Relaxed structures: Pnma BaI2(100) on P-31m SrSb2O6(10-12)

1 cell of BaI2(100) on 1 of SrSb2O6(10-12), with [010] along [1-210]; the film is strained by +0.0% and −0.9% in the plane and +0.6% along its normal. The learned potential PET-MAD placed the film on the substrate, for up to three pairs of terminations. DFT then relaxed up to 6 Å on each side of the interface, with the rest of the substrate held and the rest of the film rigid, and the same atoms of each slab alone.

The interface (10 Ba, 20 I, 48 O, 16 Sb and 8 Sr atoms), relaxed in r2SCAN+rVV10:
102
Lattice="5.2861 0 0 0 10.603 0 0 0 53.76" pbc="T T F"
O 2.019 6.416 6.651
O 3.182 9.715 6.659
Sb 2.913 7.898 7.323
O 1.011 0.944 7.46
Sr 2.601 4.292 7.778
O 3.613 1.902 8.023
O 4.485 7.19 7.99
Sb 2.609 0.16 8.294
O 1.994 8.863 8.766
O 0.602 3.425 8.921
Sb 5.278 1.492 9.061
O 4.269 10.4 9.355
O 3.609 4.824 9.889
O 1.643 0.798 9.96
Sr 5.269 8.167 10.018
O 1.004 5.806 10.424
Sb 5.278 4.102 10.712
O 4.623 2.235 10.825
O 3.295 7.29 11.328
Sb 2.633 5.421 11.515
O 1.636 3.708 11.774
O 0.996 8.791 12.187
Sr 2.643 1.441 12.273
O 4.29 4.694 12.359
O 3.639 9.764 12.756
Sb 2.643 8.06 13.043
O 1.992 6.184 13.229
O 0.651 0.651 13.626
Sb 0 9.378 13.813
O 4.29 7.674 14.1
O 3.639 2.141 14.496
Sr 0 5.394 14.582
O 1.647 8.647 14.668
O 0.996 3.114 15.065
Sb 0 1.41 15.352
O 4.636 10.137 15.538
O 3.294 4.604 15.935
Sb 2.643 2.728 16.121
O 1.647 1.024 16.409
O 0.996 6.094 16.805
Sr 2.643 9.347 16.891
O 4.29 1.997 16.977
O 3.639 7.067 17.373
Sb 2.643 5.363 17.66
O 1.992 3.487 17.847
O 0.651 8.557 18.244
Sb 0 6.681 18.43
O 4.29 4.977 18.717
O 3.639 10.047 19.114
Sr 0 2.697 19.2
O 1.641 5.942 19.276
O 1.016 0.409 19.654
Sb 5.285 9.316 19.957
O 4.639 7.441 20.151
O 3.338 1.916 20.592
Sb 2.647 0.054 20.735
O 1.606 8.97 21.107
O 1.108 3.436 21.509
Sr 2.591 6.574 21.515
O 4.3 9.939 21.559
O 3.743 4.352 22.087
Sb 2.743 2.645 22.36
O 2 0.792 22.458
Sb 0.112 3.962 23.149
O 0.712 5.863 23.082
O 4.38 2.246 23.435
O 3.712 7.6 23.353
Sr 0.252 10.002 23.635
O 1.746 3.207 24.004
Sb 4.812 6.668 24.522
O 4.66 4.694 24.868
O 0.595 8.046 25.215
I 3.015 10.382 25.718
Ba 3.07 3.135 26.355
I 3.118 6.562 26.882
Ba 0.489 8.919 27.745
I 0.435 1.861 28.12
I 0.608 6.079 29.657
I 3.152 9.682 30.006
I 3.199 3.245 30.992
Ba 3.197 6.537 31.945
Ba 0.554 1.235 31.971
I 0.555 8.547 32.923
I 0.555 4.29 33.949
I 3.196 0.742 34.436
I 3.194 7.084 35.468
Ba 3.196 3.793 36.416
Ba 0.552 9.094 36.447
I 0.551 1.783 37.396
I 0.552 6.04 38.431
I 3.197 9.588 38.912
I 3.199 3.245 39.941
Ba 0.554 1.235 40.92
Ba 3.197 6.537 40.893
I 0.555 8.547 41.872
I 0.551 4.226 42.947
I 3.2 0.731 43.54
I 3.202 7.158 44.414
Ba 0.553 9.14 45.24
Ba 3.194 3.846 45.587
I 0.549 1.648 46.784
I 0.538 5.779 47.09

The strained slab of Pnma BaI2(100) alone (10 Ba and 20 I atoms), relaxed in r2SCAN+rVV10:
30
Lattice="5.2861 0 0 0 10.603 0 0 0 34.56" pbc="T T F"
I 3.182 0.538 6.633
I 3.184 6.938 6.972
Ba 0.54 9.159 8.119
Ba 3.183 3.81 8.438
I 0.541 1.867 9.305
I 0.542 6.049 10.204
I 3.183 9.561 10.776
I 3.185 3.259 11.833
Ba 0.541 1.248 12.812
Ba 3.183 6.55 12.786
I 0.541 8.56 13.765
I 0.541 4.303 14.79
I 3.183 0.755 15.277
I 3.18 7.098 16.31
Ba 3.182 3.806 17.258
Ba 0.539 9.107 17.288
I 0.538 1.797 18.237
I 0.538 6.054 19.272
I 3.183 9.601 19.753
I 3.185 3.259 20.782
Ba 3.183 6.55 21.735
Ba 0.541 1.248 21.761
I 0.541 8.56 22.713
I 0.537 4.239 23.789
I 3.186 0.745 24.382
I 3.188 7.171 25.255
Ba 0.54 9.154 26.081
Ba 3.18 3.859 26.428
I 0.536 1.661 27.626
I 0.525 5.792 27.931

The interface (10 Ba, 20 I, 48 O, 16 Sb and 8 Sr atoms), relaxed in r2SCAN+rVV10:
102
Lattice="5.2861 0 0 0 10.603 0 0 0 56" pbc="T T F"
O 2.019 6.416 7.409
O 3.182 9.715 7.418
Sb 2.913 7.898 8.081
O 1.011 0.944 8.218
Sr 2.601 4.292 8.536
O 4.485 7.19 8.748
O 3.613 1.902 8.782
Sb 2.609 0.16 9.053
O 1.994 8.863 9.524
O 0.602 3.425 9.68
Sb 5.278 1.492 9.819
O 4.269 10.4 10.113
O 3.609 4.824 10.647
O 1.643 0.798 10.718
Sr 5.269 8.167 10.777
O 1.004 5.806 11.182
Sb 5.278 4.102 11.47
O 4.623 2.235 11.584
O 3.295 7.29 12.086
Sb 2.633 5.421 12.274
O 1.636 3.708 12.532
O 0.996 8.791 12.946
Sr 2.643 1.441 13.032
O 4.29 4.694 13.117
O 3.639 9.764 13.514
Sb 2.643 8.06 13.801
O 1.992 6.184 13.988
O 0.651 0.651 14.384
Sb 0 9.378 14.571
O 4.29 7.674 14.858
O 3.639 2.141 15.254
Sr 0 5.394 15.34
O 1.647 8.647 15.426
O 0.996 3.114 15.823
Sb 0 1.41 16.11
O 4.636 10.137 16.297
O 3.294 4.604 16.693
Sb 2.643 2.728 16.88
O 1.647 1.024 17.167
O 0.996 6.094 17.563
Sr 2.643 9.347 17.649
O 4.29 1.997 17.735
O 3.639 7.067 18.131
Sb 2.643 5.363 18.419
O 1.992 3.487 18.605
O 0.651 8.557 19.002
Sb 0 6.681 19.188
O 4.29 4.977 19.476
O 3.639 10.047 19.872
Sr 0 2.697 19.958
O 1.641 5.946 20.034
O 1.014 0.406 20.411
Sb 5.285 9.318 20.719
O 4.64 7.442 20.914
O 3.327 1.916 21.326
Sb 2.648 0.051 21.492
O 1.608 8.97 21.866
O 1.074 3.454 22.221
Sr 2.584 6.598 22.275
O 4.298 9.932 22.331
O 3.713 4.37 22.792
Sb 2.71 2.668 23.07
O 1.976 0.817 23.193
O 0.673 5.885 23.806
Sb 0.073 3.987 23.86
O 4.339 2.28 24.164
O 3.595 7.519 24.23
Sr 0.267 10.075 24.449
O 1.71 3.242 24.7
Sb 4.827 6.66 25.302
O 4.626 4.711 25.601
O 0.627 7.994 26.024
I 2.991 10.244 26.387
Ba 3.006 3.128 26.998
I 3.338 6.482 28.006
I 0.36 1.689 28.258
Ba 0.603 8.883 28.612
I 3.192 10.39 30.565
I 0.65 3.977 31.257
I 0.599 7.75 31.988
Ba 0.597 0.439 32.94
Ba 3.241 5.74 32.967
I 3.241 2.449 33.919
I 3.241 8.795 34.944
I 0.597 5.247 35.431
I 0.594 0.986 36.464
Ba 3.239 2.996 37.442
Ba 0.596 8.297 37.412
I 3.238 6.288 38.391
I 3.238 10.545 39.426
I 0.597 3.489 39.907
I 0.599 7.75 40.936
Ba 0.597 0.439 41.889
Ba 3.241 5.74 41.915
I 3.241 2.449 42.867
I 3.243 8.837 43.729
I 0.598 5.202 44.343
I 0.596 0.946 45.581
Ba 0.6 8.188 46.029
Ba 3.245 3.39 46.473
I 3.245 6.871 47.672
I 0.602 3.662 48.555

The strained slab of Pnma BaI2(100) alone (10 Ba and 20 I atoms), relaxed in r2SCAN+rVV10:
30
Lattice="5.2861 0 0 0 10.603 0 0 0 35.84" pbc="T T F"
I 3.199 8.956 6.795
I 0.559 1.565 7.7
Ba 0.555 8.712 8.877
Ba 3.202 2.911 9.298
I 3.2 6.264 9.78
I 3.2 10.525 11.006
I 0.558 3.557 11.617
I 0.558 7.762 12.481
Ba 0.556 0.451 13.434
Ba 3.199 5.752 13.46
I 3.2 2.461 14.413
I 3.2 8.807 15.438
I 0.555 5.259 15.925
I 0.553 0.998 16.958
Ba 3.197 3.008 17.936
Ba 0.555 8.31 17.906
I 3.196 6.3 18.885
I 3.197 10.557 19.92
I 0.555 3.502 20.401
I 0.558 7.762 21.43
Ba 0.556 0.451 22.383
Ba 3.199 5.752 22.409
I 3.2 2.461 23.361
I 3.202 8.849 24.223
I 0.557 5.215 24.837
I 0.554 0.958 26.075
Ba 0.559 8.201 26.523
Ba 3.203 3.402 26.967
I 3.204 6.883 28.166
I 0.561 3.675 29.049
